Relaxed structures: P41212 SiO2(001) on Fm-3m CaO(100)

1 cell of SiO2(001) on 2 of CaO(100), with [010] along [001]; the film is strained by −3.2% and −3.2% in the plane and +0.7% along its normal. The learned potential PET-MAD placed the film on the substrate, for up to three pairs of terminations. DFT then relaxed up to 6 Å on each side of the interface, with the rest of the substrate held and the rest of the film rigid, and the same atoms of each slab alone.

The interface (16 Ca, 38 O and 11 Si atoms), relaxed in r2SCAN+rVV10:
65
Lattice="3.3892 3.3892 0 -3.3892 3.3892 0 0 0 50.4" pbc="T T F"
O -0.001 3.386 7.096
Ca -1.694 5.081 7.066
Ca 1.695 5.081 7.066
O -0.001 6.775 7.096
O 1.694 1.694 9.441
Ca -3.388 3.388 9.431
Ca 0.001 3.388 9.431
O 1.694 5.084 9.441
O 0 0 11.823
Ca -1.695 1.695 11.823
Ca 1.695 1.695 11.823
O 0 3.389 11.823
Ca 0 0 14.22
O -1.695 1.695 14.22
O 1.695 1.695 14.22
Ca 0 3.389 14.22
O 0 0 16.616
Ca -1.695 1.695 16.616
Ca 1.695 1.695 16.616
O 0 3.389 16.616
Ca 0 0 19.013
O -1.695 1.695 19.013
O 1.695 1.695 19.013
Ca 0 3.389 19.013
Ca -1.692 1.698 21.355
Ca 1.694 1.695 21.415
O -0.001 3.387 21.385
O 3.387 3.391 21.433
O -1.689 5.078 23.612
Ca -3.377 3.38 23.884
Ca 0.028 3.424 23.91
O 1.624 5.083 24.249
Si -1.322 1.796 25.91
O -0.304 2.97 25.98
O 2.709 3.675 26.109
O 0.863 5.253 26.975
Si -0.386 6.144 27.432
O 1.767 1.824 27.832
O -0.087 0.285 28.723
Si 0.851 1.536 29.125
O -0.074 2.797 29.512
O -1.666 4.598 30.442
Si -0.401 3.673 30.827
O 0.85 4.594 31.242
O -0.741 2.796 32.137
Si 1.724 4.935 32.552
O 2.65 3.687 32.966
O 0.846 5.272 33.862
Si -0.4 6.202 34.277
O 1.736 1.892 34.69
O -0.061 0.301 35.587
Si 0.864 1.55 36.002
O -0.063 2.796 36.418
O -1.646 4.603 37.311
Si -0.401 3.673 37.728
O 0.85 4.594 38.143
O -0.727 2.793 39.043
Si 1.747 4.915 39.44
O 2.69 3.664 39.826
O 0.88 5.244 40.765
Si -0.377 6.173 41.151
O 1.743 1.856 41.518
O -0.093 0.352 42.424
Si 0.523 1.825 42.564
O -0.054 2.998 43.323

The strained slab of P41212 SiO2(001) alone (22 O and 11 Si atoms), relaxed in r2SCAN+rVV10:
33
Lattice="3.3892 3.3892 0 -3.3892 3.3892 0 0 0 32" pbc="T T F"
O -0.742 3.012 7.02
Si -1.317 1.818 7.747
O 2.692 3.735 7.877
O 0.837 5.219 8.78
Si -0.42 6.162 9.145
O 1.707 1.853 9.539
O -0.095 0.263 10.473
Si 0.838 1.522 10.857
O -0.092 2.783 11.248
O -1.659 4.604 12.165
Si -0.405 3.67 12.559
O 0.847 4.591 12.974
O -0.744 2.793 13.869
Si 1.721 4.932 14.284
O 2.647 3.684 14.698
O 0.842 5.269 15.593
Si -0.403 6.199 16.009
O 1.733 1.89 16.422
O -0.064 0.298 17.318
Si 0.861 1.547 17.733
O -0.066 2.794 18.15
O -1.649 4.6 19.042
Si -0.405 3.67 19.46
O 0.847 4.591 19.875
O -0.731 2.79 20.775
Si 1.744 4.912 21.172
O 2.687 3.662 21.557
O 0.877 5.241 22.497
Si -0.38 6.17 22.883
O 1.74 1.853 23.25
O -0.096 0.349 24.156
Si 0.52 1.822 24.296
O -0.057 2.996 25.055

The interface (16 Ca, 38 O and 11 Si atoms), relaxed in r2SCAN+rVV10:
65
Lattice="3.3892 3.3892 0 -3.3892 3.3892 0 0 0 50.4" pbc="T T F"
O -0.001 3.386 6.825
Ca -1.694 5.081 6.794
Ca 1.695 5.081 6.794
O -0.001 6.775 6.825
O 1.694 1.694 9.17
Ca -3.388 3.388 9.16
Ca 0.001 3.388 9.16
O 1.694 5.084 9.17
O 0 0 11.552
Ca -1.695 1.695 11.552
Ca 1.695 1.695 11.552
O 0 3.389 11.552
Ca 0 0 13.948
O -1.695 1.695 13.948
O 1.695 1.695 13.948
Ca 0 3.389 13.948
O 0 0 16.345
Ca -1.695 1.695 16.345
Ca 1.695 1.695 16.345
O 0 3.389 16.345
Ca 0 0 18.741
O -1.695 1.695 18.741
O 1.695 1.695 18.741
Ca 0 3.389 18.741
O 0.003 0.003 21.111
Ca -1.692 1.7 21.145
Ca -1.696 5.082 21.08
O 0.004 3.395 21.166
O -1.685 1.698 23.34
Ca 0.026 3.391 23.635
Ca 3.351 3.364 23.628
O 1.705 1.759 23.999
Si -1.816 4.683 25.646
O -3.009 3.683 25.697
O -0.322 4.026 25.885
O 1.481 2.48 26.744
Si 0.176 3.264 27.25
O -1.02 2.302 27.708
O 0.459 4.207 28.515
Si -1.981 2.039 28.966
O -2.894 3.308 29.353
O -1.138 1.681 30.297
Si 0.144 0.777 30.674
O 1.395 1.698 31.089
O 3.193 3.289 31.984
Si -1.12 5.428 32.399
O -0.194 4.18 32.813
O 1.391 2.376 33.709
Si 0.145 3.306 34.124
O -1.108 2.386 34.537
O 0.484 4.183 35.434
Si -1.98 2.043 35.849
O -2.907 3.29 36.265
O -1.101 1.707 37.158
Si 0.144 0.777 37.575
O 1.395 1.698 37.99
O 3.199 3.289 38.89
Si -1.103 5.413 39.292
O -0.183 4.157 39.699
O 1.403 2.352 40.603
Si 0.14 3.275 41.009
O -1.15 2.384 41.398
O 0.557 4.128 42.321
Si 2.019 4.725 42.611
O -0.317 0.899 43.598

The strained slab of P41212 SiO2(001) alone (22 O and 11 Si atoms), relaxed in r2SCAN+rVV10:
33
Lattice="3.3892 3.3892 0 -3.3892 3.3892 0 0 0 32" pbc="T T F"
O 0.532 0.814 6.64
Si -1.747 4.696 7.537
O -0.271 4.117 7.792
O 1.459 2.397 8.72
Si 0.159 3.272 9.103
O -1.097 2.346 9.523
O 0.471 4.161 10.413
Si -1.997 2.027 10.822
O -2.921 3.29 11.212
O -1.119 1.705 12.138
Si 0.14 0.776 12.529
O 1.392 1.697 12.944
O 3.19 3.288 13.839
Si -1.123 5.427 14.254
O -0.197 4.179 14.668
O 1.387 2.375 15.563
Si 0.142 3.304 15.979
O -1.111 2.384 16.392
O 0.481 4.182 17.288
Si -1.983 2.042 17.703
O -2.91 3.288 18.12
O -1.104 1.706 19.012
Si 0.14 0.776 19.43
O 1.392 1.697 19.845
O 3.196 3.288 20.745
Si -1.107 5.412 21.147
O -0.186 4.156 21.554
O 1.4 2.35 22.458
Si 0.136 3.274 22.864
O -1.153 2.383 23.252
O 0.554 4.126 24.176
Si 2.015 4.724 24.465
O -0.321 0.898 25.453
